Relaxed structures: WNi8

In WNi8, every W atom was replaced by V, Nb or Re. Each began in the structure of WNi8, and the atoms and the lattice relaxed within its symmetry.

WNi8 (I4/mmm), relaxed in HISS (our DFT code):
{"group": "I4/mmm", "cell": {"a": 7.398, "c": 3.54}, "sites": [["Ni", "8h", 0.1659, 0.1659, 0.5], ["Ni", "8i", 0, 0.3321, 0], ["W", "2a", 0, 0, 0]]}

NbNi8 (I4/mmm), spin-polarized, relaxed in r2SCAN (our DFT code):
{"group": "I4/mmm", "cell": {"a": 7.53, "c": 3.545}, "sites": [["Nb", "2a", 0, 0, 0], ["Ni", "8h", 0.1699, 0.1699, 0.5], ["Ni", "8i", 0, 0.337, 0]]}

ReNi8 (I4/mmm), relaxed in LDA (VASP):
{"group": "I4/mmm", "cell": {"a": 7.344, "c": 3.501}, "sites": [["Ni", "8h", 0.1661, 0.1661, 0.5], ["Ni", "8i", 0, 0.3334, 0], ["Re", "2a", 0, 0, 0]]}

ReNi8 (I4/mmm), relaxed in HSE06 (our DFT code):
{"group": "I4/mmm", "cell": {"a": 7.408, "c": 3.553}, "sites": [["Ni", "8h", 0.1643, 0.1643, 0.5], ["Ni", "8i", 0, 0.3314, 0], ["Re", "2a", 0, 0, 0]]}

ReNi8 (I4/mmm), relaxed in HISS (our DFT code):
{"group": "I4/mmm", "cell": {"a": 7.364, "c": 3.544}, "sites": [["Ni", "8h", 0.1641, 0.1641, 0.5], ["Ni", "8i", 0, 0.3308, 0], ["Re", "2a", 0, 0, 0]]}
